Relaxed structures: Fm-3m LuN(100) on C2/m Lu2Si2O7(110)

7 cells of LuN(100) on 3 of Lu2Si2O7(110), with [001] along [001]; the film is strained by +0.2% and −1.3% in the plane and +0.4% along its normal. The learned potential PET-MAD placed the film on the substrate, for up to three pairs of terminations. DFT then relaxed up to 6 Å on each side of the interface, with the rest of the substrate held and the rest of the film rigid, and the same atoms of each slab alone.

The interface (94 Lu, 70 N, 84 O and 24 Si atoms), relaxed in r2SCAN+rVV10:
272
Lattice="4.6994 0 0 -2.113 16.3789 0 0 0 57.6" pbc="T T F"
O 4.308 2.679 7.116
O 3.603 8.139 7.116
O 2.899 13.599 7.116
O 2.757 0.365 7.371
O 2.053 5.825 7.371
O 1.348 11.284 7.371
Lu 1.102 3.997 7.773
Lu 0.398 9.456 7.773
Lu -0.306 14.916 7.773
Si 3.464 1.651 8.03
Si 2.76 7.111 8.03
Si 2.055 12.57 8.03
O 2.347 2.632 8.791
O 1.642 8.091 8.791
O 0.938 13.551 8.791
O 4.422 1.124 9.281
O 3.717 6.584 9.281
O 3.013 12.043 9.281
O 0.413 4.348 9.722
O -0.292 9.807 9.722
O -0.996 15.267 9.722
Si 0.24 0.084 10.414
Si -0.464 5.544 10.414
Si -1.168 11.004 10.414
Lu 1.858 2.991 10.882
Lu 1.154 8.451 10.882
Lu 0.449 13.911 10.882
O 2.993 4.867 11.207
O 2.288 10.327 11.207
O 1.584 15.786 11.207
O 1.148 0.999 11.41
O 0.444 6.459 11.41
O -0.261 11.918 11.41
O 3.281 2.264 12.492
O 0.716 3.923 12.511
O 2.577 7.723 12.492
O 0.012 9.383 12.511
O 1.872 13.183 12.492
O -0.692 14.842 12.511
Lu 2.586 0.255 12.928
Lu 1.882 5.715 12.928
Lu 1.178 11.174 12.928
Si 4.208 3.274 13.377
Si 3.504 8.733 13.377
Si 2.8 14.193 13.377
O 3.281 4.406 14.099
O 2.577 9.866 14.099
O 1.872 15.325 14.099
O 0.237 2.402 14.539
O -0.468 7.862 14.539
O -1.172 13.322 14.539
O 1.892 0.399 14.979
O 1.187 5.858 14.979
O 0.483 11.318 14.979
Si 0.964 1.531 15.7
Si 0.26 6.991 15.7
Si -0.444 12.45 15.7
Lu 2.586 4.549 16.149
Lu 1.882 10.009 16.149
Lu 1.178 15.469 16.149
O 4.456 0.881 16.566
O 1.892 2.541 16.585
O 3.752 6.341 16.566
O 1.187 8.001 16.585
O 3.048 11.801 16.566
O 0.483 13.46 16.585
O 3.985 3.792 17.733
O 3.281 9.252 17.733
O 2.577 14.711 17.733
O 1.421 5.452 17.752
O 0.716 10.912 17.752
O 0.012 16.371 17.752
Lu 3.291 1.784 18.169
Lu 2.586 7.244 18.169
Lu 1.882 12.703 18.169
Si 0.213 4.802 18.618
Si -0.491 10.262 18.618
Si -1.195 15.722 18.618
O -0.01 0.475 19.34
O -0.714 5.935 19.34
O -1.418 11.394 19.34
O 0.941 3.931 19.78
O 0.237 9.391 19.78
O -0.468 14.85 19.78
O 2.596 1.927 20.22
O 1.892 7.387 20.22
O 1.187 12.846 20.22
Si 1.669 3.06 20.942
Si 0.964 8.519 20.942
Si 0.26 13.979 20.942
Lu 3.995 0.618 21.39
Lu 3.291 6.078 21.39
Lu 2.586 11.538 21.39
O 0.461 2.41 21.808
O 2.596 4.07 21.827
O -0.243 7.87 21.808
O 1.892 9.529 21.827
O -0.947 13.329 21.808
O 1.187 14.989 21.827
O -0.012 5.311 22.846
O -0.717 10.79 22.924
O -1.394 16.259 22.947
O 2.172 6.966 23.026
O 1.43 12.436 23.018
O 2.87 1.488 23.113
Lu 3.321 8.789 23.415
Lu 2.634 14.221 23.355
Lu 3.992 3.336 23.462
Si 0.942 6.24 23.778
Si 1.596 0.861 23.908
Si 0.221 11.747 23.866
O 0.695 2.035 24.602
O 0.072 7.366 24.57
O -0.685 12.875 24.616
O 1.555 5.107 24.768
O 0.945 10.685 24.875
O 0.018 16.329 25.165
O 2.084 14.622 25.332
O 2.872 9.034 25.537
O 3.362 3.578 25.692
Si 2.265 4.712 26.191
Si 1.789 10.111 26.151
Si 1.032 15.547 26.162
Lu -0.485 7.655 26.567
Lu -1.539 13.337 26.629
Lu 0.038 2.247 26.668
O 2.818 6.085 26.854
O 2.519 11.339 26.912
O 4.064 0.231 26.962
O 0.74 9.278 27.049
O 0.241 14.418 27.016
O 1.121 4.001 27.072
N 2.757 13.786 28.929
N 0.184 2.128 29.025
N 0.266 6.839 29.032
Lu -1.946 16.177 29.137
Lu 0.273 4.493 29.16
Lu 2.621 6.759 29.187
Lu 0.366 9.195 29.23
Lu 2.725 11.412 29.189
Lu 0.419 13.831 29.188
Lu 2.547 2.133 29.323
N 2.766 9.088 29.28
N 0.343 11.53 29.322
N 2.701 4.429 29.372
N 0.339 16.222 29.362
N 2.566 2.127 31.544
N 0.285 4.461 31.546
N 2.639 6.801 31.533
N 0.402 13.831 31.542
Lu 0.42 16.142 31.546
N -1.946 16.16 31.534
Lu 0.218 2.126 31.585
Lu 2.615 4.486 31.558
Lu 0.293 6.813 31.55
N 0.357 9.126 31.571
Lu 2.69 9.136 31.55
Lu 0.371 11.491 31.551
N 2.712 11.503 31.556
Lu 2.751 13.815 31.567
N 0.23 2.124 33.909
Lu 2.579 2.124 33.909
Lu 0.263 4.464 33.909
N 2.613 4.464 33.909
N 0.297 6.804 33.909
Lu 2.647 6.804 33.909
Lu 0.331 9.144 33.909
N 2.681 9.144 33.909
N 0.365 11.484 33.909
Lu 2.715 11.484 33.909
Lu 0.399 13.823 33.909
N 2.748 13.823 33.909
Lu -1.917 16.163 33.909
N 0.432 16.163 33.909
Lu 0.23 2.124 36.276
N 2.579 2.124 36.276
N 0.263 4.464 36.276
Lu 2.613 4.464 36.276
Lu 0.297 6.804 36.276
N 2.647 6.804 36.276
N 0.331 9.144 36.276
Lu 2.681 9.144 36.276
Lu 0.365 11.484 36.276
N 2.715 11.484 36.276
N 0.399 13.823 36.276
Lu 2.748 13.823 36.276
N -1.917 16.163 36.276
Lu 0.432 16.163 36.276
N 0.23 2.124 38.644
Lu 2.579 2.124 38.644
Lu 0.263 4.464 38.644
N 2.613 4.464 38.644
N 0.297 6.804 38.644
Lu 2.647 6.804 38.644
Lu 0.331 9.144 38.644
N 2.681 9.144 38.644
N 0.365 11.484 38.644
Lu 2.715 11.484 38.644
Lu 0.399 13.823 38.644
N 2.748 13.823 38.644
Lu -1.917 16.163 38.644
N 0.432 16.163 38.644
Lu 0.23 2.124 41.012
N 2.579 2.124 41.012
N 0.263 4.464 41.012
Lu 2.613 4.464 41.012
Lu 0.297 6.804 41.012
N 2.647 6.804 41.012
N 0.331 9.144 41.012
Lu 2.681 9.144 41.012
Lu 0.365 11.484 41.012
N 2.715 11.484 41.012
N 0.399 13.823 41.012
Lu 2.748 13.823 41.012
N -1.917 16.163 41.012
Lu 0.432 16.163 41.012
N 0.23 2.124 43.38
Lu 2.579 2.124 43.38
Lu 0.263 4.464 43.38
N 2.613 4.464 43.38
N 0.297 6.804 43.38
Lu 2.647 6.804 43.38
Lu 0.331 9.144 43.38
N 2.681 9.144 43.38
N 0.365 11.484 43.38
Lu 2.715 11.484 43.38
Lu 0.399 13.823 43.38
N 2.748 13.823 43.38
Lu -1.917 16.163 43.38
N 0.432 16.163 43.38
Lu 0.23 2.124 45.748
N 2.579 2.124 45.748
N 0.263 4.464 45.748
Lu 2.613 4.464 45.748
Lu 0.297 6.804 45.748
N 2.647 6.804 45.748
N 0.331 9.144 45.748
Lu 2.681 9.144 45.748
Lu 0.365 11.484 45.748
N 2.715 11.484 45.748
N 0.399 13.823 45.748
Lu 2.748 13.823 45.748
N -1.917 16.163 45.748
Lu 0.432 16.163 45.748
N 0.23 2.126 48.11
Lu 2.58 2.123 48.092
Lu 0.264 4.463 48.092
N 2.613 4.466 48.11
N 0.297 6.806 48.11
Lu 2.648 6.803 48.092
Lu 0.332 9.142 48.092
N 2.681 9.145 48.11
N 0.365 11.485 48.11
Lu 2.715 11.482 48.092
Lu 0.399 13.822 48.092
N 2.749 13.825 48.11
Lu -1.917 16.162 48.092
N 0.433 16.165 48.11
Lu 0.23 2.123 50.398
N 2.581 2.125 50.396
N 0.265 4.465 50.396
Lu 2.613 4.463 50.398
Lu 0.297 6.803 50.398
N 2.648 6.805 50.396
N 0.333 9.145 50.396
Lu 2.681 9.143 50.398
Lu 0.365 11.483 50.398
N 2.716 11.485 50.396
N 0.4 13.825 50.396
Lu 2.748 13.823 50.398
N -1.916 16.164 50.396
Lu 0.432 16.162 50.398

The strained slab of Fm-3m LuN(100) alone (70 Lu and 70 N atoms), relaxed in r2SCAN+rVV10:
140
Lattice="4.6994 0 0 -2.113 16.3789 0 0 0 34.56" pbc="T T F"
N 0.249 2.107 6.729
Lu 2.598 2.106 6.702
Lu 0.282 4.446 6.702
N 2.633 4.446 6.729
N 0.317 6.786 6.729
Lu 2.666 6.785 6.702
Lu 0.35 9.126 6.703
N 2.7 9.126 6.729
N 0.384 11.466 6.729
Lu 2.734 11.465 6.702
Lu 0.418 13.805 6.703
N 2.768 13.806 6.729
Lu -1.898 16.145 6.702
N 0.452 16.146 6.729
Lu 0.249 2.106 9.005
N 2.599 2.107 8.991
N 0.283 4.446 8.991
Lu 2.632 4.446 9.005
Lu 0.316 6.785 9.005
N 2.666 6.786 8.991
N 0.35 9.126 8.991
Lu 2.7 9.125 9.005
Lu 0.384 11.465 9.005
N 2.734 11.466 8.991
N 0.418 13.806 8.991
Lu 2.767 13.805 9.005
N -1.898 16.145 8.991
Lu 0.452 16.145 9.005
N 0.249 2.106 11.361
Lu 2.599 2.106 11.361
Lu 0.283 4.446 11.361
N 2.632 4.446 11.361
N 0.317 6.786 11.361
Lu 2.666 6.786 11.361
Lu 0.35 9.126 11.361
N 2.7 9.126 11.361
N 0.384 11.466 11.361
Lu 2.734 11.466 11.361
Lu 0.418 13.805 11.361
N 2.768 13.805 11.361
Lu -1.898 16.145 11.361
N 0.452 16.145 11.361
Lu 0.249 2.106 13.729
N 2.599 2.106 13.729
N 0.283 4.446 13.729
Lu 2.632 4.446 13.729
Lu 0.317 6.786 13.729
N 2.666 6.786 13.729
N 0.35 9.126 13.729
Lu 2.7 9.126 13.729
Lu 0.384 11.466 13.729
N 2.734 11.466 13.729
N 0.418 13.805 13.729
Lu 2.768 13.805 13.729
N -1.898 16.145 13.729
Lu 0.452 16.145 13.729
N 0.249 2.106 16.096
Lu 2.599 2.106 16.096
Lu 0.283 4.446 16.096
N 2.632 4.446 16.096
N 0.317 6.786 16.096
Lu 2.666 6.786 16.096
Lu 0.35 9.126 16.096
N 2.7 9.126 16.096
N 0.384 11.466 16.096
Lu 2.734 11.466 16.096
Lu 0.418 13.805 16.096
N 2.768 13.805 16.096
Lu -1.898 16.145 16.096
N 0.452 16.145 16.096
Lu 0.249 2.106 18.464
N 2.599 2.106 18.464
N 0.283 4.446 18.464
Lu 2.632 4.446 18.464
Lu 0.317 6.786 18.464
N 2.666 6.786 18.464
N 0.35 9.126 18.464
Lu 2.7 9.126 18.464
Lu 0.384 11.466 18.464
N 2.734 11.466 18.464
N 0.418 13.805 18.464
Lu 2.768 13.805 18.464
N -1.898 16.145 18.464
Lu 0.452 16.145 18.464
N 0.249 2.106 20.832
Lu 2.599 2.106 20.832
Lu 0.283 4.446 20.832
N 2.632 4.446 20.832
N 0.317 6.786 20.832
Lu 2.666 6.786 20.832
Lu 0.35 9.126 20.832
N 2.7 9.126 20.832
N 0.384 11.466 20.832
Lu 2.734 11.466 20.832
Lu 0.418 13.805 20.832
N 2.768 13.805 20.832
Lu -1.898 16.145 20.832
N 0.452 16.145 20.832
Lu 0.249 2.106 23.2
N 2.599 2.106 23.2
N 0.283 4.446 23.2
Lu 2.632 4.446 23.2
Lu 0.317 6.786 23.2
N 2.666 6.786 23.2
N 0.35 9.126 23.2
Lu 2.7 9.126 23.2
Lu 0.384 11.466 23.2
N 2.734 11.466 23.2
N 0.418 13.805 23.2
Lu 2.768 13.805 23.2
N -1.898 16.145 23.2
Lu 0.452 16.145 23.2
Lu 2.599 2.105 25.544
Lu 0.283 4.445 25.544
Lu 2.667 6.784 25.544
Lu 0.351 9.124 25.544
Lu 2.735 11.464 25.544
Lu 0.419 13.804 25.544
Lu -1.897 16.144 25.544
N 0.249 2.108 25.562
N 2.633 4.447 25.562
N 0.317 6.787 25.562
N 2.7 9.127 25.562
N 0.384 11.467 25.562
N 2.768 13.807 25.562
N 0.452 16.147 25.562
N 2.6 2.107 27.848
N 0.284 4.447 27.848
N 2.668 6.787 27.848
N 0.352 9.127 27.848
N 2.735 11.466 27.848
N 0.42 13.806 27.848
N -1.896 16.146 27.848
Lu 0.249 2.105 27.85
Lu 2.632 4.445 27.85
Lu 0.317 6.785 27.85
Lu 2.7 9.125 27.85
Lu 0.384 11.464 27.85
Lu 2.768 13.804 27.85
Lu 0.452 16.144 27.85
